Relaxed structures: amorphous In52Sn33Ga15 oxide

A learned potential made each cell by melting and quenching, and DFT then relaxed it at 0 K.

A cell of the glass, with its volume free (Ga6In20O63Sn12), relaxed in r2SCAN+rVV10:
101
Lattice="10.8276 0 0 0 10.8276 0 0 0 10.8276" pbc="T T T"
O 0.651 1.115 0.038
In 4.454 6.828 0.011
O 8.803 1.521 0.213
Ga 1.527 8.246 0.197
Sn 8.991 7.78 0.348
O 3.017 9.378 0.347
In 7.095 4.795 0.448
Sn 10.362 2.794 0.454
O 6.465 2.752 0.861
O 0.793 4.334 0.869
O 0.13 7.227 0.854
O 6.913 8.05 0.916
O 9.042 9.765 0.918
Sn 2.25 0.312 1.165
O 8.975 4.094 1.351
In 6.813 10.085 1.365
O 3.337 5.806 1.611
Sn 2.763 3.846 1.736
O 6.036 5.723 2.038
O 0.911 9.89 2.021
O 8.845 6.921 2.234
O 2.005 2.029 2.263
In 10.441 5.574 2.301
In 7.925 2.441 2.382
O 10.111 2.01 2.537
In 9.842 10.758 2.544
O 3.712 0.098 2.633
Sn 7.018 7.286 2.931
O 2.821 8.102 2.864
O 7.681 0.353 2.986
O 5.779 9.076 2.987
O 4.188 3.153 3.072
O 1.581 4.6 3.202
Ga 2.592 6.298 3.31
Ga 1.117 8.814 3.621
Ga 3.566 1.556 3.813
In 5.447 4.625 3.847
O 0.736 6.94 3.855
Sn 3.968 9.356 3.904
O 7.05 3.312 3.986
In 0.632 2.804 4.084
O 9.851 4.72 4.187
O 10.343 9.641 4.173
O 7.859 8.373 4.514
O 3.841 5.785 4.558
O 6.788 6.077 4.575
In 6.741 10.155 4.767
O 4.975 0.626 4.884
O 2.263 9.591 4.915
O 2.133 1.547 5.011
O 9.935 2.195 5.44
O 5.053 8.676 5.435
In 8.335 3.75 5.534
Sn 0.097 5.794 5.553
O 1.333 4.074 5.714
Ga 9.547 8.937 5.658
Ga 7.551 6.948 6.01
O 9.458 7.121 6.156
O 8.183 10.096 6.318
In 3.121 5 6.371
In 1.731 0.001 6.541
O 4.866 3.685 6.507
O 1.658 6.603 6.529
O 7.324 2.186 6.629
In 5.295 1.562 6.768
O 0.131 9.411 6.815
In 9.056 1.017 6.879
O 9.883 4.509 6.864
O 7.449 5.296 7.056
Sn 4.707 8.097 7.317
In 0.49 3.054 7.388
O 6.772 7.957 7.362
O 4.507 6.124 7.516
O 5.523 10.419 7.744
O 0.184 1.054 7.811
O 3.235 1.069 7.765
O 2.956 9.077 7.751
In 1.044 7.973 8.024
Sn 5.885 4.583 8.098
O 2.315 3.889 8.194
In 9.137 5.195 8.659
Sn 7.074 9.533 8.677
O 8.203 0.534 8.755
O 5.346 2.528 8.841
O 0.046 6.353 8.863
Sn 3.353 2.475 9.218
O 7.574 3.719 9.215
O 10.54 3.594 9.392
O 5.18 8.393 9.396
O 8.779 8.812 9.365
In 3.933 10.167 9.37
O 0.703 9.262 9.696
In 1.429 5.152 9.823
In 10.024 10.681 9.849
O 5.519 5.312 9.94
Sn 7.075 1.876 9.957
O 2.517 6.962 9.985
O 8.333 6.148 10.271
O 6.247 10.815 10.359
O 3.511 1.032 10.561
O 3.122 3.837 10.616

A cell of the glass, with its volume free (Ga6In20O65Sn13), relaxed in r2SCAN+rVV10:
104
Lattice="10.9452 0 0 0 10.9452 0 0 0 10.9452" pbc="T T T"
In 9.733 1.396 0.041
O 7.757 7.796 0.082
O 2.591 9.06 0.254
O 5.509 9.788 0.308
O 4.519 7.194 0.538
O 1.914 6.11 0.557
O 6.389 5.053 0.675
O 4.332 3.346 0.753
Sn 0.907 9.961 0.946
Sn 8.806 9.256 0.961
O 6.954 2.282 1.231
Sn 0.045 4.367 1.251
O 1.813 3.379 1.456
O 9.13 5.182 1.46
Sn 3.076 1.772 1.714
O 9.984 2.62 1.734
In 4.274 9.08 1.8
O 10.025 10.745 1.768
In 5.048 5.701 2.101
O 1.502 0.526 2.325
Ga 1.912 6.949 2.257
O 0.687 8.445 2.309
O 7.251 9.814 2.252
In 6.521 0.733 2.508
In 7.969 3.61 2.521
O 8.905 7.872 2.502
O 4.335 0.264 2.563
O 0.597 5.597 2.723
Sn 10.542 1.25 3.241
O 3.271 5.784 3.244
O 5.554 7.676 3.181
O 2.985 8.328 3.248
O 6.31 4.668 3.415
O 8.386 1.581 3.567
O 3.298 2.562 3.582
Sn 7.363 8.401 3.689
In 9.898 6.501 3.827
In 1.996 4.305 4.125
O 0.445 2.82 4.235
O 8.839 4.466 4.216
In 1.266 9.241 4.311
O 5.949 0.908 4.494
O 10.834 10.841 4.644
Sn 3.956 1.003 4.684
O 7.964 6.85 4.82
In 4.114 7.265 4.858
O 10.457 8.232 4.969
O 0.249 5.507 5.178
O 7.767 9.671 5.195
Ga 7.616 1.521 5.347
Sn 7.097 5.037 5.282
O 2.674 10.577 5.289
In 10.126 3.759 5.726
O 6.75 3.144 5.874
O 2.29 7.827 5.877
O 5.42 5.968 6.027
O 4.904 8.983 5.978
O 2.665 4.994 6.093
O 9.278 1.902 6.168
Ga 9.173 8.705 6.227
O 3.903 2.17 6.317
In 10.766 0.469 6.635
Ga 6.468 9.543 6.737
O 6.869 0.594 6.902
In 1.014 6.401 6.899
O 8.458 4.981 6.995
In 3.105 9.341 7.126
O 7.628 8.106 7.204
In 2.343 3.378 7.257
O 1.113 1.776 7.351
In 5.599 2.326 7.43
O 10.119 7.528 7.5
O 0.22 4.349 7.562
O 9.487 10.065 7.623
Ga 8.428 6.606 7.94
O 1.154 10.023 7.927
In 4.961 5.835 8.042
O 3.739 0.023 8.275
In 8.023 0.293 8.662
O 5.515 3.935 8.727
O 4.228 7.925 8.697
O 6.293 9.84 8.707
O 1.386 7.492 8.759
Ga 10.915 8.771 8.752
Sn 9.703 3.918 8.869
O 9.456 1.881 8.957
In 1.934 0.867 9.055
O 2.925 2.726 9.093
O 6.797 6.366 9.077
O 3.22 5.514 9.157
O 9.472 5.922 9.422
O 6.158 1.543 9.477
Sn 4.892 0.043 9.848
In 5.993 8.135 9.961
O 8.069 3.813 10.135
Sn 2.838 7.294 10.114
O 0.207 3.805 10.314
O 0.636 0.545 10.594
Sn 6.084 3.289 10.591
In 2.632 4.109 10.555
O 10.488 8.923 10.624
O 8.305 10.824 10.684
Sn 8.039 5.815 10.805
O 3.362 0.801 10.918
